Relaxed structures: Fm-3m NaCl(100) on R-3m LaCuO2(01-12)

3 cells of NaCl(100) on 2 of LaCuO2(01-12), with [011] along [2-1-10]; the film is strained by +2.8% and −2.4% in the plane and +0.1% along its normal. The learned potential PET-MAD placed the film on the substrate, for up to three pairs of terminations. DFT then relaxed up to 6 Å on each side of the interface, with the rest of the substrate held and the rest of the film rigid, and the same atoms of each slab alone.

The interface (21 Cl, 12 Cu, 12 La, 21 Na and 24 O atoms), relaxed in r2SCAN+rVV10:
90
Lattice="3.8319 0 0 0 12.1079 0 0 0 50.4" pbc="T T F"
O 0.004 4.649 7.447
O 0.004 10.703 7.447
La 1.919 5.849 7.931
La 1.919 11.903 7.931
Cu 0.006 2.964 8.023
Cu 0.006 9.018 8.023
O 0.005 1.242 8.526
O 0.005 7.296 8.526
O 1.921 5.856 10.281
O 1.921 11.91 10.281
La 0 1.182 10.925
La 0 7.236 10.925
Cu 1.92 4.185 10.95
Cu 1.92 10.239 10.95
O 1.917 2.508 11.595
O 1.917 8.562 11.595
O 0 1.064 13.359
O 0 7.118 13.359
La 1.916 2.416 14.016
Cu 0 5.443 14.016
La 1.916 8.47 14.016
Cu 0 11.497 14.016
O 0 3.768 14.674
O 0 9.822 14.674
O 1.916 2.276 16.448
O 1.916 8.33 16.448
Cu 1.916 0.602 17.105
La 0 3.628 17.105
Cu 1.916 6.655 17.105
La 0 9.682 17.105
O 1.916 4.981 17.763
O 1.916 11.034 17.763
O 3.831 9.55 19.533
O 3.831 3.53 19.556
Cu 3.831 1.858 20.19
La 1.915 4.842 20.235
Cu 3.831 7.899 20.224
La 1.915 10.919 20.173
O 3.83 0.187 20.824
O 3.831 6.224 20.882
O 1.914 10.836 22.556
O 1.914 4.739 22.723
Cu 1.914 9.12 23.032
La 3.83 0.124 23.204
La 3.83 6.226 23.249
Cu 1.914 3.02 23.272
O 1.914 7.497 23.761
O 1.914 1.316 23.87
Na 1.913 8.581 25.939
Cl 3.829 10.828 25.993
Na 1.913 0.876 26.208
Cl 3.829 6.527 26.328
Cl 3.829 2.765 26.407
Na 1.913 4.591 26.482
Cl 1.913 8.748 28.917
Na 3.829 10.753 28.931
Cl 1.913 0.641 29.026
Na 3.829 2.671 29.103
Na 3.829 6.74 29.076
Cl 1.913 4.718 29.156
Na 1.913 0.667 31.833
Cl 3.829 2.685 31.833
Na 1.913 4.703 31.833
Cl 3.829 6.721 31.833
Na 1.913 8.739 31.833
Cl 3.829 10.757 31.833
Cl 1.913 0.667 34.611
Na 3.829 2.685 34.611
Cl 1.913 4.703 34.611
Na 3.829 6.721 34.611
Cl 1.913 8.739 34.611
Na 3.829 10.757 34.611
Na 1.913 0.667 37.39
Cl 3.829 2.685 37.39
Na 1.913 4.703 37.39
Cl 3.829 6.721 37.39
Na 1.913 8.739 37.39
Cl 3.829 10.757 37.39
Cl 1.916 0.665 40.156
Na 0.009 2.689 40.186
Cl 1.916 4.702 40.156
Na 0.009 6.725 40.186
Cl 1.916 8.737 40.156
Na 0.009 10.761 40.186
Na 1.917 0.665 42.892
Na 1.917 4.701 42.892
Na 1.917 8.736 42.892
Cl 0 2.681 42.998
Cl 0 6.717 42.998
Cl 0 10.753 42.998

The strained slab of Fm-3m NaCl(100) alone (21 Cl and 21 Na atoms), relaxed in r2SCAN+rVV10:
42
Lattice="3.8319 0 0 0 12.1079 0 0 0 30.24" pbc="T T F"
Cl 0 2.707 6.738
Cl 0.003 6.746 6.745
Cl 0.004 10.781 6.736
Na 1.922 0.689 6.842
Na 1.92 8.76 6.845
Na 1.919 4.72 6.852
Na 0.003 2.709 9.543
Na 0.001 6.752 9.541
Na 0.001 10.781 9.537
Cl 1.916 0.692 9.573
Cl 1.916 4.728 9.576
Cl 1.916 8.768 9.574
Na 1.913 0.697 12.339
Cl 3.829 2.715 12.339
Na 1.913 4.732 12.339
Cl 3.829 6.75 12.339
Na 1.913 8.768 12.339
Cl 3.829 10.786 12.339
Cl 1.913 0.697 15.117
Na 3.829 2.715 15.117
Cl 1.913 4.732 15.117
Na 3.829 6.75 15.117
Cl 1.913 8.768 15.117
Na 3.829 10.786 15.117
Na 1.913 0.697 17.896
Cl 3.829 2.715 17.896
Na 1.913 4.732 17.896
Cl 3.829 6.75 17.896
Na 1.913 8.768 17.896
Cl 3.829 10.786 17.896
Cl 1.916 0.695 20.662
Na 0.009 2.719 20.692
Cl 1.916 4.731 20.662
Na 0.009 6.755 20.692
Cl 1.916 8.767 20.662
Na 0.009 10.79 20.692
Na 1.917 0.694 23.398
Na 1.917 4.73 23.398
Na 1.917 8.766 23.398
Cl 0 2.711 23.504
Cl 0 6.747 23.504
Cl 0 10.783 23.504
